Relaxed structures from a DFT study of these cases:
- the B-Cl pair (interstitial B and Cl on Cu's site) in Cu (Fm-3m); 108-site supercell
- interstitial B in Cu (Fm-3m); 108-site supercell
- Cl on Cu's site in Cu (Fm-3m); 108-site supercell

They can include metastable forms, forms that only their symmetry keeps from distorting, and reference structures, such as a clean host or a free molecule. Many lattices were held, and may come from another functional. Learned potentials proposed many of the starting structures, and made any amorphous part.

A supercell with interstitial B and Cl in place of Cu (1 B, 1 Cl and 107 Cu atoms), relaxed in r2SCAN:
109
Lattice="0 0 10.7158 10.7158 0 0 0 10.7158 0" pbc="T T T"
Cu 1.85 1.722 0.036
Cu 8.866 1.722 0.036
Cu 5.358 1.77 0.004
Cu 3.612 3.572 0.002
Cu 7.104 3.572 0.002
Cu 1.85 5.421 0.036
Cu 5.358 5.374 0.004
Cu 8.866 5.421 0.036
Cu 0 7.184 0.002
Cu 3.597 7.169 0.007
Cu 7.118 7.169 0.007
Cu 1.802 8.93 0.004
Cu 5.358 8.93 0.001
Cu 8.914 8.93 0.004
Cu 0 10.676 0.002
Cu 3.597 10.69 0.007
Cu 7.118 10.69 0.007
B 0 3.572 1.271
Cu 3.601 1.767 1.806
Cu 7.115 1.767 1.806
Cu 5.358 3.572 1.805
Cu 3.601 5.377 1.806
Cu 7.115 5.377 1.806
Cu 1.805 7.172 1.806
Cu 5.358 7.159 1.796
Cu 8.91 7.172 1.806
Cu 0 8.93 1.805
Cu 3.587 8.93 1.796
Cu 7.129 8.93 1.796
Cu 1.805 10.687 1.806
Cu 5.358 10.701 1.796
Cu 8.91 10.687 1.806
Cu 0 1.669 1.851
Cu 1.903 3.572 1.851
Cu 8.813 3.572 1.851
Cu 0 5.475 1.851
Cu 1.816 1.756 3.602
Cu 5.358 1.767 3.584
Cu 8.9 1.756 3.602
Cu 0 3.572 3.558
Cu 3.614 3.572 3.61
Cu 7.102 3.572 3.61
Cu 1.816 5.388 3.602
Cu 5.358 5.377 3.584
Cu 8.9 5.388 3.602
Cu 0 7.186 3.61
Cu 3.588 7.16 3.578
Cu 7.128 7.16 3.578
Cu 1.805 8.93 3.584
Cu 5.358 8.93 3.585
Cu 8.911 8.93 3.584
Cu 0 10.674 3.61
Cu 3.588 10.7 3.578
Cu 7.128 10.7 3.578
Cu 0 1.772 5.334
Cu 1.8 3.572 5.334
Cu 8.916 3.572 5.334
Cu 0 5.372 5.334
Cu 3.592 1.767 5.355
Cu 7.124 1.767 5.355
Cu 5.358 3.572 5.366
Cu 3.592 5.377 5.355
Cu 7.124 5.377 5.355
Cu 1.805 7.164 5.355
Cu 5.358 7.158 5.363
Cu 8.911 7.164 5.355
Cu 0 8.93 5.366
Cu 3.586 8.93 5.363
Cu 7.129 8.93 5.363
Cu 1.805 10.696 5.355
Cu 5.358 10.701 5.363
Cu 8.911 10.696 5.355
Cu 1.805 1.767 7.107
Cu 5.358 1.769 7.138
Cu 8.911 1.767 7.107
Cu 0 3.572 7.057
Cu 3.607 3.572 7.099
Cu 7.109 3.572 7.099
Cu 1.805 5.376 7.107
Cu 5.358 5.375 7.138
Cu 8.911 5.376 7.107
Cu 0 7.179 7.099
Cu 3.582 7.154 7.139
Cu 7.134 7.154 7.139
Cu 1.803 8.93 7.138
Cu 5.358 8.93 7.142
Cu 8.913 8.93 7.138
Cu 0 10.681 7.099
Cu 3.582 10.706 7.139
Cu 7.134 10.706 7.139
Cu 0 1.623 8.823
Cu 1.949 3.572 8.823
Cu 8.767 3.572 8.823
Cu 0 5.521 8.823
Cu 3.595 1.759 8.928
Cu 7.121 1.759 8.928
Cu 5.358 3.572 8.912
Cu 3.595 5.385 8.928
Cu 7.121 5.385 8.928
Cu 1.813 7.167 8.928
Cu 5.358 7.157 8.924
Cu 8.902 7.167 8.928
Cu 0 8.93 8.912
Cu 3.585 8.93 8.924
Cu 7.131 8.93 8.924
Cu 1.813 10.693 8.928
Cu 5.358 10.703 8.924
Cu 8.902 10.693 8.928
Cl 0 3.572 10.033

A supercell with interstitial B and Cl in place of Cu (1 B, 1 Cl and 107 Cu atoms), relaxed in r2SCAN:
109
Lattice="0 0 10.7158 10.7158 0 0 0 10.7158 0" pbc="T T T"
Cu 3.662 7.234 0.015
Cu 10.712 1.64 1.789
Cu 3.619 1.74 1.798
Cu 7.119 1.758 1.793
B 0.019 3.591 1.767
Cu 5.371 3.563 1.794
Cu 8.784 3.569 1.789
Cu 7.119 5.381 1.798
Cu 5.373 7.162 1.803
Cu 8.884 7.191 1.798
Cu 3.59 8.945 1.803
Cu 7.13 8.941 1.796
Cu 10.707 8.943 1.794
Cu 1.809 10.691 1.798
Cu 5.369 10.702 1.796
Cu 8.902 10.69 1.793
Cu 1.958 3.502 1.856
Cu 3.649 5.367 1.861
Cu 10.646 5.53 1.856
Cu 1.795 7.221 1.861
Cu 7.144 0 3.583
Cu 1.8 1.744 3.614
Cu 5.372 1.769 3.589
Cu 8.923 1.779 3.579
Cu 3.619 3.56 3.618
Cu 7.119 3.565 3.6
Cu 1.792 5.364 3.593
Cu 5.382 5.371 3.607
Cu 8.888 5.372 3.614
Cu 3.587 7.159 3.592
Cu 7.139 7.162 3.586
Cu 10.704 7.191 3.618
Cu 5.367 8.939 3.588
Cu 8.913 8.944 3.589
Cu 1.799 8.954 3.607
Cu 3.59 10.711 3.586
Cu 10.709 10.69 3.6
Cu 10.712 3.569 3.718
Cu 8.919 0 5.358
Cu 3.59 1.772 5.363
Cu 7.144 1.775 5.358
Cu 10.709 1.758 5.383
Cu 1.809 3.559 5.382
Cu 5.369 3.562 5.372
Cu 8.902 3.565 5.383
Cu 3.585 5.364 5.365
Cu 7.133 5.365 5.368
Cu 10.703 5.381 5.382
Cu 1.792 7.157 5.365
Cu 5.367 7.16 5.361
Cu 8.916 7.162 5.363
Cu 3.588 8.939 5.361
Cu 7.14 8.941 5.362
Cu 10.706 8.941 5.372
Cu 1.794 10.705 5.368
Cu 5.369 10.712 5.362
Cu 1.799 1.75 7.12
Cu 5.367 1.77 7.135
Cu 8.913 1.769 7.13
Cu 3.59 3.555 7.129
Cu 7.13 3.562 7.133
Cu 10.707 3.563 7.131
Cu 1.791 5.363 7.113
Cu 5.379 5.367 7.123
Cu 8.894 5.371 7.12
Cu 3.588 7.16 7.127
Cu 7.14 7.16 7.135
Cu 10.699 7.162 7.129
Cu 5.366 8.938 7.136
Cu 8.914 8.939 7.135
Cu 1.795 8.951 7.123
Cu 3.588 10.712 7.135
Cu 7.14 10.712 7.133
Cu 10.706 10.702 7.133
Cu 3.662 5.343 8.84
Cu 1.771 7.234 8.84
Cu 10.704 1.74 8.883
Cu 3.587 1.766 8.915
Cu 7.139 1.772 8.912
Cu 1.795 3.497 8.853
Cu 5.373 3.555 8.912
Cu 8.884 3.56 8.883
Cu 7.137 5.364 8.916
Cu 10.64 5.367 8.853
Cu 5.374 7.16 8.914
Cu 8.91 7.159 8.915
Cu 3.588 8.946 8.914
Cu 7.14 8.939 8.913
Cu 10.699 8.945 8.912
Cu 1.792 10.708 8.916
Cu 5.367 10.712 8.913
Cu 8.916 10.711 8.912
Cu 10.646 3.502 10.544
Cl 1.979 5.551 10.523
Cu 8.888 1.744 10.702
Cu 1.792 1.765 10.709
Cu 5.382 1.75 10.703
Cu 3.649 3.497 10.706
Cu 7.119 3.559 10.693
Cu 5.389 5.363 10.711
Cu 8.908 5.364 10.709
Cu 7.137 7.157 10.71
Cu 10.64 7.221 10.706
Cu 1.791 8.961 10.711
Cu 5.379 8.951 10.707
Cu 8.894 8.954 10.703
Cu 3.585 10.708 10.71
Cu 7.133 10.705 10.708
Cu 10.703 10.691 10.693

A supercell with interstitial B and Cl in place of Cu (1 B, 1 Cl and 107 Cu atoms), relaxed in r2SCAN:
109
Lattice="0 0 10.7158 10.7158 0 0 0 10.7158 0" pbc="T T T"
Cu 1.875 5.291 0.002
Cu 8.841 5.291 0.002
Cu 3.594 7.151 0
Cu 7.122 7.151 0
Cu 0 1.639 1.792
Cu 3.606 1.761 1.795
Cu 7.11 1.761 1.795
B 0 3.584 1.754
Cu 1.942 3.572 1.804
Cu 5.358 3.564 1.795
Cu 8.774 3.572 1.804
Cu 3.616 5.383 1.801
Cu 7.1 5.383 1.801
Cu 5.358 7.164 1.799
Cu 3.598 8.941 1.794
Cu 7.118 8.941 1.794
Cu 0 8.985 1.845
Cu 1.816 10.695 1.796
Cu 5.358 10.709 1.792
Cu 8.899 10.695 1.796
Cu 0 5.517 1.875
Cu 1.871 7.183 1.86
Cu 8.845 7.183 1.86
Cu 3.585 0 3.583
Cu 7.131 0 3.583
Cu 1.807 1.774 3.583
Cu 5.358 1.77 3.591
Cu 8.909 1.774 3.583
Cu 3.61 3.564 3.601
Cu 7.106 3.564 3.601
Cu 1.812 5.369 3.599
Cu 5.358 5.362 3.591
Cu 8.904 5.369 3.599
Cu 0 7.195 3.621
Cu 3.608 7.155 3.608
Cu 7.108 7.155 3.608
Cu 1.809 8.945 3.598
Cu 5.358 8.943 3.588
Cu 8.907 8.945 3.598
Cu 0 10.711 3.62
Cu 0 3.548 3.713
Cu 1.803 0.002 5.362
Cu 5.358 0 5.365
Cu 8.913 0.002 5.362
Cu 0 1.759 5.384
Cu 3.586 1.776 5.362
Cu 7.13 1.776 5.362
Cu 1.818 3.56 5.374
Cu 5.358 3.56 5.369
Cu 8.898 3.56 5.374
Cu 0 5.373 5.376
Cu 3.588 5.354 5.36
Cu 7.128 5.354 5.36
Cu 1.807 7.156 5.365
Cu 5.358 7.152 5.372
Cu 8.909 7.156 5.365
Cu 0 8.946 5.375
Cu 3.585 8.941 5.366
Cu 7.13 8.941 5.366
Cu 0 0.003 7.123
Cu 1.809 1.77 7.132
Cu 5.358 1.774 7.136
Cu 8.907 1.77 7.132
Cu 0 3.543 7.11
Cu 3.592 3.562 7.133
Cu 7.124 3.562 7.133
Cu 1.813 5.359 7.116
Cu 5.358 5.354 7.136
Cu 8.903 5.359 7.116
Cu 3.6 7.149 7.125
Cu 7.116 7.149 7.125
Cu 0 7.16 7.105
Cu 1.803 8.94 7.133
Cu 5.358 8.94 7.141
Cu 8.912 8.94 7.133
Cu 3.584 10.714 7.14
Cu 7.131 10.714 7.14
Cu 0 5.296 8.8
Cu 1.803 0.003 8.919
Cu 5.358 0 8.919
Cu 8.913 0.003 8.919
Cu 0 1.751 8.882
Cu 3.583 1.777 8.916
Cu 7.133 1.777 8.916
Cu 1.825 3.558 8.885
Cu 5.358 3.56 8.907
Cu 8.891 3.558 8.885
Cu 3.593 5.352 8.914
Cu 7.123 5.352 8.914
Cu 1.866 7.148 8.859
Cu 5.358 7.149 8.918
Cu 8.85 7.148 8.859
Cu 3.589 8.938 8.921
Cu 7.127 8.938 8.921
Cu 0 8.992 8.86
Cu 0 3.535 10.537
Cl 0 7.047 10.523
Cu 3.597 0.016 10.71
Cu 7.119 0.016 10.71
Cu 1.806 1.777 10.708
Cu 5.358 1.772 10.705
Cu 8.91 1.777 10.708
Cu 3.624 3.548 10.693
Cu 7.092 3.548 10.693
Cu 5.358 5.364 10.707
Cu 5.358 8.939 10.708
Cu 1.851 8.987 10.715
Cu 8.865 8.987 10.715
Cu 0 10.704 10.693
